Relaxed point defects in CuGaTeS (Cc)

Each is one defect in a periodic cell, named by the atoms that it adds and removes. Nearby atoms may have rearranged, and its site needn't be the most stable one. Unless it was free, the lattice is the bulk crystal's, which may come from another functional.

S in place of one Ga atom (Cu12Ga11S13Te12, charge +1), loosely relaxed in r2SCAN+rVV10:
48
Lattice="-3.9003 -7.9851 5.6005 3.9003 -7.9851 -5.6005 8.0756 -3.9926 5.5893" pbc="T T T"
Te 4.08 -8.835 -4.146
Ga 6.311 -8.817 -2.812
S 2.142 -5.072 -2.731
S 2.247 -10.963 -1.42
Te 6.153 -11.008 -1.422
Te 1.988 -7.147 -1.38
Ga 0.433 -11.183 0.008
Ga 8.358 -11.217 -0.039
Cu 4.035 -10.737 -0.031
Ga 4.337 -7.06 -0.027
Ga 0.343 -3.021 0.043
S 0.495 -13.09 1.228
S 8.215 -13.036 1.38
Te 4.211 -12.88 1.404
Te 0.214 -8.954 1.378
Te 8.145 -9.032 1.427
S 4.241 -8.94 1.356
S 0.261 -4.947 1.377
Te 4.148 -4.89 1.367
Cu 10.012 -13.231 2.745
Cu 6.061 -17.198 2.814
Cu 2.085 -13.191 2.785
Ga 6.382 -12.886 2.824
Cu 5.995 -9.207 2.79
Ga 2.401 -8.835 2.795
Cu 2.036 -5.204 2.775
Ga 6.365 -4.895 2.76
Ga -1.578 -4.826 2.775
Te -1.714 -7.017 4.145
Te 6.262 -15.064 4.239
S 2.328 -14.974 4.235
Te 2.188 -11.02 4.188
S 6.243 -10.999 4.194
S 2.293 -6.97 4.178
Te 6.226 -7.048 4.193
S -1.743 -10.699 4.353
Cu 8.113 -18.777 5.481
Cu 4.132 -14.812 5.641
Ga 4.386 -11.112 5.592
Cu 7.995 -10.755 5.631
Cu 0.062 -10.64 5.623
Ga 0.457 -7.083 5.593
Cu 4.081 -6.816 5.563
S 4.327 -12.976 6.983
S 0.387 -8.909 7.031
Te 4.273 -8.936 7.003
Cu 6.123 -13.141 8.372
S 2.386 -11.023 9.761

Te in place of one Cu atom (Cu11Ga12S12Te13, charge +1), loosely relaxed in r2SCAN+rVV10:
48
Lattice="-3.9003 -7.9851 5.6005 3.9003 -7.9851 -5.6005 8.0756 -3.9926 5.5893" pbc="T T T"
Te 4.1 -9.04 -4.25
Ga 6.24 -8.914 -2.818
Ga 2.346 -4.851 -2.693
Te 2.126 -7.107 -1.459
Te 6.085 -11.073 -1.411
S 2.201 -10.934 -1.389
Ga 8.299 -11.192 -0.067
Ga 0.322 -10.993 -0.027
Cu 3.98 -10.753 -0.015
Ga 4.297 -7.209 -0.033
Ga 0.321 -3.225 0.058
S 8.251 -13.024 1.332
Te 8.303 -8.976 1.341
Te 4.129 -5.034 1.332
Te 4.178 -12.902 1.395
S 4.247 -9.02 1.411
Te 0.173 -8.808 1.446
S 0.237 -5.064 1.442
S 0.514 -12.51 1.835
Ga 6.367 -5.064 2.631
Cu 5.99 -17.142 2.719
Cu 10.043 -13.244 2.712
Ga 6.414 -12.803 2.732
Cu 6.106 -9.232 2.716
Ga 2.401 -8.873 2.819
Cu 2.049 -5.24 2.803
Ga -1.611 -4.809 2.82
Cu 2.305 -13.212 3.061
Te 6.204 -14.969 4.109
S 2.294 -15.092 4.244
S 6.319 -10.98 4.156
Te -1.79 -7.083 4.201
Te 6.225 -7.128 4.166
S 2.253 -7.009 4.213
S -1.734 -10.999 4.268
Te 2.294 -10.991 4.325
Te 7.865 -17.946 5.462
Cu 8.099 -10.743 5.545
Cu 4.084 -6.823 5.545
Cu 4.128 -14.809 5.552
Ga 4.525 -11.106 5.624
Cu 0.084 -10.798 5.608
Ga 0.462 -7.133 5.676
S 4.376 -13.029 6.941
S 0.288 -9.005 6.982
Te 4.286 -8.936 7.017
Cu 6.117 -13.279 8.393
S 2.138 -11.123 9.466

Te in place of one Cu atom (Cu11Ga12S12Te13, charge +2, atomic moments summing to 0.7 μB), loosely relaxed in r2SCAN+rVV10:
48
Lattice="-3.9003 -7.9851 5.6005 3.9003 -7.9851 -5.6005 8.0756 -3.9926 5.5893" pbc="T T T"
Te 4.096 -8.972 -4.217
Ga 6.282 -8.858 -2.801
Ga 2.344 -4.842 -2.719
Te 2.128 -7.086 -1.453
Te 6.038 -11.053 -1.43
S 2.196 -10.931 -1.378
Ga 8.226 -11.212 -0.057
Ga 0.354 -10.891 0.039
Cu 3.963 -10.76 0.007
Ga 4.299 -7.21 -0.033
Cu 0.034 -6.674 -0.033
Ga 0.322 -3.161 -0.017
S 8.243 -13.048 1.336
Te 4.116 -5.025 1.318
Te 4.2 -12.903 1.416
S 4.262 -9.021 1.414
Te 8.278 -8.999 1.351
S 0.248 -4.968 1.43
Te 0.196 -8.742 1.474
S 0.493 -12.563 1.728
Ga 6.353 -5.124 2.59
Cu 10.044 -13.222 2.725
Cu 6.103 -9.3 2.735
Cu 6.025 -17.188 2.775
Ga 6.427 -12.862 2.755
Ga 2.438 -8.852 2.836
Cu 2.05 -5.228 2.8
Ga -1.614 -4.791 2.802
Cu 2.266 -13.183 3.015
S 5.951 -3.218 3.854
Te 6.218 -7.167 4.148
S 2.299 -15.047 4.245
Te 6.245 -15.027 4.183
S -1.7 -10.984 4.248
S 6.334 -11.033 4.181
Te -1.743 -7.083 4.169
S 2.276 -6.983 4.213
Te 2.277 -10.984 4.306
Te 7.771 -18.092 5.407
Cu 4.128 -14.837 5.572
Ga 4.51 -11.13 5.612
Cu 0.091 -10.77 5.624
Cu 4.094 -6.843 5.555
Ga 0.488 -7.121 5.682
S 4.379 -13.046 6.937
S 0.323 -8.99 7.007
Te 4.284 -8.957 7.014
Cu 6.125 -13.267 8.38

Te in place of one Ga atom (Cu12Ga11S12Te13, charge +1), loosely relaxed in r2SCAN+rVV10:
48
Lattice="-3.9003 -7.9851 5.6005 3.9003 -7.9851 -5.6005 8.0756 -3.9926 5.5893" pbc="T T T"
Te 4.053 -8.827 -4.114
Ga 6.302 -8.829 -2.805
S 2.267 -10.941 -1.477
Te 6.155 -11.01 -1.395
Te 2.032 -7.039 -1.308
Ga 0.45 -11.166 -0.105
Ga 8.361 -11.184 -0.017
Cu 4.012 -10.763 -0.028
Ga 4.335 -7.108 0.02
Ga 0.196 -3.045 0.16
S 0.6 -13.167 1.018
S 8.225 -13.011 1.398
Te 4.208 -12.9 1.4
Te 0.214 -9.006 1.357
S 4.244 -8.988 1.387
Te 8.113 -8.982 1.392
S 0.234 -4.974 1.424
Te 4.147 -4.911 1.394
Cu 6.052 -17.193 2.81
Cu 2.055 -13.194 2.766
Cu 9.989 -13.11 2.816
Ga 6.385 -12.881 2.814
Te -1.268 -12.564 2.78
Cu 5.998 -9.239 2.817
Ga 2.401 -8.844 2.806
Cu 2.03 -5.201 2.801
Ga -1.616 -4.85 2.79
Ga 6.358 -4.898 2.771
Te -1.652 -7.08 4.081
Te 6.238 -15.057 4.223
S 2.27 -14.959 4.2
Te 2.172 -11.031 4.19
S 6.231 -11.023 4.215
Te 6.182 -7.056 4.201
S 2.295 -6.982 4.188
S -1.846 -10.676 4.51
Cu 8.15 -18.943 5.353
Cu 4.063 -14.82 5.603
Ga 4.377 -11.138 5.607
Cu 7.975 -10.767 5.641
Ga 0.458 -7.099 5.6
Cu 4.067 -6.79 5.591
Cu 0.083 -10.677 5.655
S 4.31 -13.011 6.978
S 0.369 -8.918 7.041
Te 4.254 -8.942 6.995
Cu 6.115 -13.24 8.331
S 2.37 -11.021 9.748

Cu in place of one S atom (Cu13Ga12S11Te12, charge +1), relaxed in r2SCAN+rVV10:
48
Lattice="-3.9003 -7.9851 5.6005 3.9003 -7.9851 -5.6005 8.0756 -3.9926 5.5893" pbc="T T T"
Te 4.05 -8.887 -4.193
Ga 2.545 -4.872 -2.89
Ga 6.266 -8.867 -2.799
Te 6.101 -11.04 -1.407
S 2.17 -10.915 -1.439
Te 2.104 -7.014 -1.376
Cu 3.954 -10.725 -0.058
Ga 0.356 -3.114 -0.068
Ga 0.351 -11.292 0.019
Ga 8.295 -11.062 0.007
Ga 4.272 -7.144 0.039
Te 0.19 -8.986 1.33
Cu 0.636 -13.222 1.409
S 8.191 -12.952 1.364
Te 4.139 -12.886 1.374
S 4.237 -9.006 1.41
S 0.25 -4.949 1.385
Te 4.145 -4.928 1.383
Te 8.265 -8.919 1.455
Ga 6.356 -4.844 2.746
Cu 6.008 -17.15 2.762
Cu 9.973 -13.113 2.786
Ga 6.374 -12.836 2.807
Cu 6.045 -9.179 2.783
Ga 2.356 -8.84 2.766
Cu 2.029 -5.214 2.791
Ga -1.612 -4.763 2.754
Cu 2.418 -13.219 3.158
Te -1.74 -6.98 4.147
Te 6.203 -15.032 4.189
S -1.69 -10.965 4.155
Te 2.18 -10.98 4.245
S 6.274 -10.964 4.179
S 2.264 -6.99 4.185
Te 6.203 -7.009 4.169
S 2.276 -15.081 4.299
Cu 8.07 -18.959 5.359
Cu 4.105 -14.783 5.622
Ga 4.436 -11.084 5.596
Cu 0.017 -10.725 5.611
Cu 8.036 -10.746 5.615
Ga 0.43 -7.118 5.598
Cu 4.07 -6.747 5.561
S 4.329 -12.95 6.974
S 0.303 -8.963 6.999
Te 4.249 -8.897 6.978
Cu 6.14 -13.194 8.343
S 2.311 -10.957 9.743

Cu in place of one S atom (Cu13Ga12S11Te12, charge -1), loosely relaxed in r2SCAN+rVV10:
48
Lattice="-3.9003 -7.9851 5.6005 3.9003 -7.9851 -5.6005 8.0756 -3.9926 5.5893" pbc="T T T"
Te 4.051 -8.667 -4.323
Ga 6.167 -8.829 -2.794
Ga 2.928 -4.931 -2.673
S 2.238 -10.875 -1.627
Te 6.058 -11.031 -1.4
Te 2.094 -7.083 -1.314
S 6.196 -7.175 -1.159
Ga 0.417 -11.634 -0.277
Ga 8.287 -10.987 -0.001
Cu 3.894 -10.728 -0.042
Ga 0.362 -3.012 -0.015
Ga 4.238 -7.233 0.082
Cu -0.041 -6.872 0.059
Te 0.194 -9.222 1.244
S 8.098 -12.917 1.314
S 0.28 -4.959 1.306
Te 3.902 -12.905 1.395
Te 4.139 -4.972 1.406
Cu 0.858 -13.084 1.47
S 4.24 -9.054 1.494
Te 8.441 -8.952 1.558
Cu 9.959 -13.048 2.633
Cu 5.962 -17.124 2.741
Ga 2.276 -8.896 2.749
Ga -1.526 -4.772 2.703
Ga 6.253 -12.814 2.762
Cu 6.142 -9.158 2.789
Cu 2.002 -5.215 2.799
Ga 6.351 -4.83 2.767
Cu 2.283 -13.249 3.362
Te -1.704 -7.051 3.963
Te 6.16 -14.984 4.144
S -1.715 -10.965 4.215
S 6.255 -10.97 4.194
S 2.2 -7.016 4.183
Te 6.202 -6.992 4.2
Te 2.195 -10.952 4.357
Cu 8.156 -18.449 5.249
Cu 4.022 -6.746 5.537
Ga 4.45 -11.059 5.642
Ga 0.327 -7.113 5.568
Cu 4.153 -14.845 5.728
Cu -0.013 -10.739 5.667
S 4.32 -12.954 6.992
S 0.236 -8.937 7.016
Te 4.266 -8.866 6.999
Cu 6.176 -13.29 8.286
S 2.327 -10.927 9.731

Cu in place of one S atom (Cu13Ga12S11Te12, charge -3), relaxed in r2SCAN+rVV10:
48
Lattice="-3.9003 -7.9851 5.6005 3.9003 -7.9851 -5.6005 8.0756 -3.9926 5.5893" pbc="T T T"
Te 4.054 -8.8 -4.231
Ga 6.233 -8.793 -2.778
S 2.158 -11.006 -1.462
Te 2.112 -6.985 -1.496
Te 6.034 -10.974 -1.363
Ga 8.271 -11.016 0.037
Cu 3.844 -10.78 0.045
Ga 4.187 -7.191 -0.004
Ga 0.409 -3.028 -0.044
Ga 0.505 -12.546 0.135
Te 0.178 -8.988 1.282
S 0.282 -4.942 1.323
S 8.251 -12.937 1.363
Te 4.119 -4.941 1.353
Te 4.097 -12.868 1.55
S 4.142 -8.989 1.467
Te 8.196 -8.934 1.518
Cu 1.066 -11.27 1.966
Ga -0.886 -12.92 2.394
Cu 5.995 -9.256 2.748
Ga 6.311 -4.893 2.746
Cu 10.019 -13.194 2.796
Ga 6.403 -12.962 2.831
Ga 2.235 -8.676 2.814
Cu 2.019 -5.121 2.806
Ga -1.513 -4.754 2.76
Cu 6.011 -17.046 2.863
Cu 1.861 -13.227 2.916
Te -1.7 -7.031 4.083
S -1.723 -10.989 4.181
S 6.266 -11.003 4.193
Te 6.219 -7.059 4.184
S 2.219 -14.968 4.275
Te 2.215 -10.859 4.324
S 2.25 -6.846 4.287
Te 6.366 -15.017 4.398
Cu 8.036 -18.794 5.34
Cu 8.087 -10.712 5.522
Cu 4.098 -14.852 5.587
Cu -0.02 -10.658 5.625
Cu 4.101 -6.745 5.587
Ga 4.483 -11.087 5.656
Ga 0.371 -7.016 5.67
S 4.298 -13 6.986
Te 4.284 -8.885 7.043
S 0.308 -8.907 7.052
Cu 6.148 -13.226 8.337
S 2.256 -11.007 9.692

Cu in place of one S atom (Cu13Ga12S11Te12, charge -2, atomic moments summing to 0.7 μB), loosely relaxed in r2SCAN+rVV10:
48
Lattice="-3.9003 -7.9851 5.6005 3.9003 -7.9851 -5.6005 8.0756 -3.9926 5.5893" pbc="T T T"
Te 4.116 -8.652 -4.359
Ga 6.174 -8.832 -2.754
S 2.227 -10.88 -1.618
Te 6.05 -11.024 -1.327
Te 2.119 -7.097 -1.319
S 6.186 -7.173 -1.115
Ga 0.305 -11.654 -0.374
Ga 8.347 -11.019 -0.003
Cu 3.846 -10.759 0.01
Ga 0.389 -3.013 -0.025
Ga 4.231 -7.272 0.122
Cu 0.029 -6.857 0.123
S 8.28 -12.954 1.234
Te 0.217 -9.252 1.242
Cu 0.88 -13.084 1.345
S 0.314 -4.927 1.342
Te 3.611 -12.931 1.439
Te 4.122 -4.993 1.436
S 4.229 -9.084 1.548
Te 8.464 -8.981 1.551
Cu 10.073 -13.065 2.614
Ga 6.252 -12.602 2.562
Ga -1.525 -4.764 2.702
Cu 5.961 -17.03 2.763
Cu 6.164 -9.243 2.785
Ga 2.256 -8.92 2.808
Ga 6.349 -4.843 2.769
Ga -0.902 -12.952 2.88
Cu 2.004 -5.201 2.87
Cu 1.934 -13.254 3.418
Te -1.703 -7.083 3.897
Te 6.139 -14.834 4.056
S -1.674 -11.007 4.215
S 2.167 -7.02 4.231
Te 6.245 -7.023 4.163
S 6.3 -10.934 4.326
Te 2.229 -10.967 4.421
Cu 8.144 -18.38 5.116
Cu 4.058 -6.763 5.481
Ga 0.253 -7.077 5.604
Cu 4.195 -14.874 5.718
Ga 4.49 -11.054 5.703
Cu -0.001 -10.738 5.701
S 4.314 -12.981 7.007
S 0.227 -8.929 7.032
Te 4.264 -8.837 7.009
Cu 6.189 -13.355 8.266
S 2.315 -10.906 9.664

Cu in place of one Te atom (Cu13Ga12S12Te11, charge +1), relaxed in r2SCAN+rVV10:
48
Lattice="-3.9003 -7.9851 5.6005 3.9003 -7.9851 -5.6005 8.0756 -3.9926 5.5893" pbc="T T T"
Te 4.078 -8.869 -4.148
Ga 6.322 -8.844 -2.797
Ga 2.297 -5.082 -2.598
S 2.221 -10.996 -1.351
Te 6.15 -11.032 -1.403
Cu 2.038 -7.184 -1.399
Ga 4.139 -7.104 -0.176
Cu 0.009 -14.715 0.013
Ga 0.329 -11.153 0.04
Ga 8.362 -11.082 -0.026
Cu 4.031 -10.782 0.016
Ga 0.36 -3.059 -0.026
Te 0.294 -8.874 1.318
S 4.239 -8.946 1.326
Te 4.155 -4.954 1.347
Te 4.185 -12.922 1.407
S 8.266 -12.923 1.434
Te 8.232 -8.94 1.431
S 0.303 -4.955 1.353
S 0.214 -12.982 1.486
Cu 6.043 -9.154 2.706
Ga 6.388 -4.854 2.734
Cu 6.036 -17.19 2.781
Cu 10.016 -13.356 2.751
Cu 2.054 -13.213 2.812
Ga 6.385 -12.848 2.791
Cu -1.869 -9.197 2.766
Ga 2.467 -8.822 2.797
Cu 2.062 -5.206 2.797
Ga -1.57 -4.874 2.78
S 6.302 -10.939 4.125
S 2.261 -14.992 4.214
Te 6.221 -15.029 4.2
S -1.683 -11.002 4.171
Te 2.251 -11.014 4.182
Te -1.748 -7.047 4.205
S 2.329 -6.968 4.208
Te 6.227 -7.02 4.165
Cu 4.065 -14.739 5.584
Ga 4.451 -11.085 5.588
Cu 0.094 -10.769 5.58
Cu 7.983 -10.73 5.593
Ga 0.468 -7.114 5.596
Cu 4.13 -6.725 5.614
S 4.38 -12.964 6.975
S 0.35 -8.985 6.977
Te 4.287 -8.904 7
S 2.405 -10.989 9.767

Cu in place of one Te atom (Cu13Ga12S12Te11, charge -1), loosely relaxed in r2SCAN+rVV10:
48
Lattice="-3.9003 -7.9851 5.6005 3.9003 -7.9851 -5.6005 8.0756 -3.9926 5.5893" pbc="T T T"
Te 4.069 -8.766 -4.086
Cu 1.941 -9.371 -2.781
Ga 6.375 -8.814 -2.8
Ga 1.69 -5.337 -2.08
Te 6.176 -11.041 -1.442
S 2.259 -11.021 -1.318
Cu 1.951 -7.421 -0.929
Ga 4.183 -7.399 -0.331
Cu 0.042 -14.653 -0.01
Ga 8.371 -11.063 -0.023
Cu 4.096 -10.773 0.046
Ga 0.372 -2.898 0.017
Ga 0.372 -11.196 0.109
Te 0.434 -8.717 1.097
Te 4.18 -5.072 1.225
Te 4.193 -12.969 1.405
S 8.281 -12.904 1.447
Te 8.24 -8.908 1.372
S 0.293 -4.842 1.359
S 0.129 -12.954 1.508
S 4.402 -9.024 1.466
Cu 1.986 -13.245 2.749
Cu -1.853 -9.165 2.688
Ga 2.509 -8.832 2.726
Cu 2.117 -5.201 2.73
Ga 6.321 -4.854 2.684
Cu 6.039 -17.193 2.774
Ga 6.388 -12.862 2.798
Cu 6.191 -9.19 2.843
Ga -1.558 -4.832 2.782
S -1.758 -10.996 4.143
Te 2.164 -11.008 4.123
S 2.378 -14.984 4.198
Te 6.283 -15.038 4.197
S 6.206 -11.008 4.189
Te -1.719 -7.055 4.151
S 2.346 -6.967 4.169
Te 6.248 -6.979 4.19
Cu 8.04 -10.258 5.237
Cu 4.156 -14.727 5.582
Ga 4.34 -11.081 5.557
Cu 0.019 -10.822 5.563
Ga 0.491 -7.138 5.559
Cu 4.127 -6.707 5.602
S 0.366 -9.022 6.936
S 4.353 -12.931 6.958
Te 4.288 -8.893 6.985
S 2.416 -11.003 9.753

Cu in place of one Te atom (Cu13Ga12S12Te11, charge -3), loosely relaxed in r2SCAN+rVV10:
48
Lattice="-3.9003 -7.9851 5.6005 3.9003 -7.9851 -5.6005 8.0756 -3.9926 5.5893" pbc="T T T"
Te 4.057 -8.842 -4.17
Ga 6.306 -8.788 -2.79
Ga 1.662 -5.647 -2.025
Te 6.091 -11.028 -1.459
S 2.163 -3.25 -1.426
Cu 2.218 -7.811 -1.234
S 2.159 -10.122 -0.989
Ga 4.211 -7.227 -0.236
Cu 0.019 -14.619 -0.009
Ga 8.298 -11.081 -0.049
Cu 4.084 -10.638 0.104
Ga 0.444 -3.1 0.051
Ga 0.346 -10.975 0.185
S 0.463 -5.102 1.138
S 8.146 -12.999 1.295
Te 4.134 -12.923 1.325
S 0.18 -12.875 1.419
Te 8.223 -8.963 1.401
Te 4.248 -5.02 1.356
Te 0.134 -8.745 1.507
S 4.363 -8.925 1.586
Cu 9.927 -13.498 2.51
Cu 6.056 -17.217 2.734
Cu 1.989 -13.206 2.731
Ga 6.315 -12.899 2.745
Cu 2.093 -5.235 2.739
Ga 2.424 -8.842 2.79
Ga 6.389 -4.897 2.792
Cu -1.968 -9.335 2.91
Cu 6.177 -9.241 2.885
Ga -1.2 -4.502 2.959
Te 6.299 -15.044 4.184
S 2.414 -14.942 4.18
S 6.246 -11.088 4.188
Te 2.199 -11.041 4.18
Te -1.811 -7.061 4.164
S 2.273 -6.989 4.21
Te 6.275 -7.042 4.266
Cu 8.232 -10.775 5.273
Ga 0.35 -7.165 5.535
Cu 4.178 -14.773 5.596
Ga 4.387 -11.103 5.626
Cu 0.023 -10.837 5.596
Cu 4.069 -6.9 5.597
S 4.363 -13.002 7.011
S 0.324 -9.014 6.974
Te 4.375 -8.987 7.062
S 2.383 -11.001 9.787

Cu in place of one Te atom (Cu13Ga12S12Te11, charge -2, atomic moments summing to 0.6 μB), loosely relaxed in r2SCAN+rVV10:
48
Lattice="-3.9003 -7.9851 5.6005 3.9003 -7.9851 -5.6005 8.0756 -3.9926 5.5893" pbc="T T T"
Te 4.044 -8.741 -4.066
Cu 1.929 -9.352 -2.77
Ga 6.344 -8.803 -2.788
Ga 1.773 -5.414 -2.118
Te 6.179 -11.047 -1.45
S 2.257 -11.04 -1.333
Cu 1.943 -7.472 -0.963
Ga 4.141 -7.396 -0.305
Cu 0.053 -14.632 0.004
Ga 8.358 -11.041 -0.001
Cu 4.095 -10.786 0.031
Ga 0.419 -2.882 0.008
Ga 0.401 -11.166 0.144
Te 0.424 -8.654 1.072
Te 4.192 -5.07 1.242
S 0.295 -4.841 1.34
Te 4.186 -12.975 1.408
S 8.263 -12.919 1.426
Te 8.223 -8.893 1.396
S 0.118 -12.94 1.525
S 4.393 -9.049 1.477
Cu -1.827 -9.197 2.67
Ga 2.483 -8.841 2.706
Cu 2.112 -5.214 2.722
Ga 6.322 -4.828 2.705
Cu 6.034 -17.183 2.78
Cu 1.98 -13.257 2.756
Ga 6.389 -12.862 2.805
Ga -1.544 -4.82 2.769
Cu 6.178 -9.187 2.851
S -1.73 -11.033 4.111
Te 2.155 -11.015 4.121
Te -1.724 -7.064 4.144
S 2.358 -14.984 4.214
Te 6.29 -15.025 4.21
S 6.216 -11.006 4.192
S 2.341 -6.979 4.166
Te 6.266 -6.975 4.193
Cu 8.076 -10.248 5.205
Ga 4.342 -11.085 5.549
Cu 4.149 -14.726 5.585
Cu 0.016 -10.821 5.569
Ga 0.485 -7.14 5.556
Cu 4.129 -6.715 5.583
S 0.348 -9.016 6.948
S 4.361 -12.926 6.958
Te 4.285 -8.904 6.981
S 2.414 -10.972 9.788

Cu in place of one Te atom (Cu13Ga12S12Te11, charge -4, atomic moments summing to 0.6 μB), loosely relaxed in r2SCAN+rVV10:
48
Lattice="-3.9003 -7.9851 5.6005 3.9003 -7.9851 -5.6005 8.0756 -3.9926 5.5893" pbc="T T T"
Te 4.025 -8.796 -4.13
Ga 6.273 -8.769 -2.774
Ga 1.807 -5.722 -2.14
Te 6.079 -11.026 -1.464
S 2.201 -3.32 -1.47
Cu 2.215 -7.825 -1.239
S 2.198 -10.101 -1.037
Ga 4.159 -7.211 -0.202
Ga 8.284 -11.054 -0.052
Cu 0.015 -14.62 -0.009
Cu 4.089 -10.623 0.11
Ga 0.53 -3.075 0.075
Ga 0.401 -10.943 0.158
S 0.423 -5.082 1.176
S 8.111 -12.987 1.273
Te 4.113 -12.921 1.313
S 0.178 -12.846 1.381
Te 8.199 -8.955 1.416
Te 4.247 -5.005 1.387
Te 0.138 -8.711 1.481
S 4.369 -8.932 1.616
Cu 9.891 -13.463 2.487
Cu 6.041 -17.208 2.731
Cu 1.964 -13.221 2.722
Ga 6.295 -12.879 2.747
Cu 2.075 -5.261 2.747
Ga 2.412 -8.853 2.779
Ga 6.389 -4.897 2.809
Cu -1.946 -9.406 2.877
Cu 6.17 -9.228 2.925
Ga -1.197 -4.554 3.047
Te 6.306 -15.031 4.179
S 2.396 -14.929 4.199
S 6.264 -11.087 4.214
Te 2.188 -11.049 4.178
Te -1.839 -7.17 4.162
S 2.263 -7.009 4.222
Te 6.305 -7.025 4.292
Cu 8.312 -10.72 5.233
Ga 0.322 -7.178 5.529
Cu 4.18 -14.778 5.594
Ga 4.385 -11.104 5.615
Cu 0.015 -10.835 5.595
Cu 4.076 -6.907 5.593
S 4.358 -13.006 7.009
S 0.3 -9.014 6.986
Te 4.372 -8.995 7.07
S 2.378 -10.982 9.792

Cu in place of one Ga atom (Cu13Ga11S12Te12, charge -2), loosely relaxed in r2SCAN+rVV10:
48
Lattice="-3.9003 -7.9851 5.6005 3.9003 -7.9851 -5.6005 8.0756 -3.9926 5.5893" pbc="T T T"
Te 4.065 -8.909 -4.191
Cu 1.927 -9.147 -2.764
Ga 6.268 -8.829 -2.807
Cu 2.392 -4.759 -2.811
Te 2.147 -6.961 -1.467
S 2.206 -10.97 -1.426
Te 6.127 -11.039 -1.429
Ga 4.246 -7.169 -0.052
Ga 0.392 -11.18 0.038
Ga 8.319 -11.03 0.03
Cu 3.998 -10.767 -0.02
Cu 0.058 -6.792 -0.026
Ga 0.437 -3.091 -0.022
S 0.241 -12.982 1.378
S 8.232 -12.968 1.369
Te 4.182 -12.917 1.415
S 4.234 -9.002 1.41
Te 0.176 -8.948 1.395
S 0.251 -4.985 1.371
Te 4.178 -4.955 1.371
Te 8.23 -8.925 1.459
Cu 6.05 -17.178 2.811
Cu 2.002 -13.206 2.775
Ga 6.405 -12.849 2.798
Cu 6.062 -9.238 2.755
Ga 2.372 -8.865 2.782
Cu 2.042 -5.222 2.773
Ga 6.355 -4.876 2.794
Ga -1.573 -4.842 2.793
S 2.266 -14.975 4.203
Te 6.23 -15.019 4.225
S -1.68 -10.985 4.209
Te 2.215 -11.038 4.207
S 6.288 -10.988 4.207
Te 6.248 -7.064 4.194
Te -1.742 -7.037 4.173
S 2.294 -6.996 4.192
Cu 8.093 -18.731 5.556
Cu 4.055 -14.815 5.614
Ga 4.429 -11.133 5.595
Cu 0.071 -10.714 5.611
Ga 0.442 -7.108 5.6
Cu 4.104 -6.767 5.57
S 4.32 -12.992 6.994
S 0.351 -8.954 7.02
Te 4.278 -8.933 6.994
Cu 6.11 -13.237 8.395
S 2.374 -10.996 9.787

Cu in place of one Ga atom (Cu13Ga11S12Te12, charge -1, atomic moments summing to 0.8 μB), loosely relaxed in r2SCAN+rVV10:
48
Lattice="-3.9003 -7.9851 5.6005 3.9003 -7.9851 -5.6005 8.0756 -3.9926 5.5893" pbc="T T T"
Te 4.068 -8.905 -4.2
Cu 1.932 -9.146 -2.768
Ga 6.273 -8.839 -2.808
Cu 2.376 -4.75 -2.828
Te 2.116 -6.947 -1.463
S 2.207 -10.964 -1.423
Te 6.127 -11.039 -1.42
Ga 4.265 -7.134 -0.053
Cu 0.02 -14.732 -0.026
Ga 0.374 -11.178 0.012
Ga 8.319 -11.043 0.018
Cu 3.995 -10.773 -0.016
Cu 0.032 -6.789 -0.02
Ga 0.406 -3.101 -0.019
S 0.25 -12.974 1.385
S 8.235 -12.967 1.377
Te 4.18 -12.917 1.407
S 4.231 -8.988 1.385
Te 0.193 -8.947 1.386
S 0.252 -4.989 1.38
Te 4.187 -4.945 1.388
Te 8.223 -8.936 1.45
Cu 6.053 -9.23 2.742
Cu 6.048 -17.182 2.81
Cu 2.012 -13.205 2.781
Ga 6.397 -12.851 2.793
Cu -1.937 -9.263 2.812
Ga 2.392 -8.861 2.79
Cu 2.043 -5.218 2.781
Ga 6.375 -4.875 2.802
Ga -1.581 -4.847 2.789
S 2.277 -14.976 4.2
Te 6.22 -15.025 4.215
S -1.674 -11.006 4.228
Te 2.213 -11.04 4.208
S 6.277 -10.983 4.194
Te 6.239 -7.065 4.194
Te -1.746 -7.047 4.178
S 2.298 -6.992 4.191
Cu 4.055 -14.809 5.612
Ga 4.427 -11.13 5.597
Cu 0.071 -10.729 5.624
Ga 0.449 -7.112 5.599
Cu 4.102 -6.766 5.578
S 4.338 -13.001 7.001
S 0.353 -8.958 7.017
Te 4.275 -8.929 6.996
S 2.379 -10.993 9.791

Ga in place of one S atom (Cu12Ga13S11Te12, charge +1), relaxed in r2SCAN+rVV10:
48
Lattice="-3.9003 -7.9851 5.6005 3.9003 -7.9851 -5.6005 8.0756 -3.9926 5.5893" pbc="T T T"
Te 4.064 -8.785 -4.168
Ga 6.285 -8.847 -2.787
Ga 2.463 -4.86 -2.607
S 2.297 -10.86 -1.574
Te 6.139 -11.022 -1.393
Te 2.047 -7.056 -1.26
Ga 0.503 -11.204 -0.183
Ga 8.336 -11.016 0.019
Cu 3.985 -10.714 -0.038
Ga 0.291 -3.039 0.008
Ga 4.266 -7.134 0.073
Te 4.145 -12.876 1.368
S 8.18 -12.915 1.351
Te 0.146 -9.048 1.367
S 4.236 -8.999 1.44
S 0.259 -4.925 1.385
Te 4.155 -4.906 1.408
Ga 0.516 -13.013 1.491
Te 8.283 -8.896 1.503
Cu 9.956 -13.037 2.733
Ga -1.594 -4.767 2.726
Cu 6.016 -17.115 2.8
Ga 6.377 -12.797 2.815
Cu 6.054 -9.17 2.793
Ga 2.34 -8.834 2.767
Cu 2.027 -5.193 2.802
Ga 6.363 -4.81 2.781
Cu 2.398 -13.237 3.124
Te -1.685 -6.986 4.093
Te 6.227 -14.98 4.202
Te 2.155 -10.983 4.239
S 6.258 -10.942 4.213
S 2.275 -6.979 4.183
Te 6.19 -6.986 4.184
S 2.28 -15.071 4.333
S -1.758 -10.896 4.271
Cu 8.181 -18.834 5.399
Cu 4.109 -14.78 5.646
Ga 4.407 -11.062 5.603
Cu 0.027 -10.711 5.641
Ga 0.448 -7.105 5.596
Cu 4.07 -6.72 5.57
Cu 7.98 -10.76 5.693
S 4.311 -12.93 6.983
S 0.327 -8.937 7.016
Te 4.242 -8.872 6.986
Cu 6.096 -13.188 8.373
S 2.383 -10.912 9.786
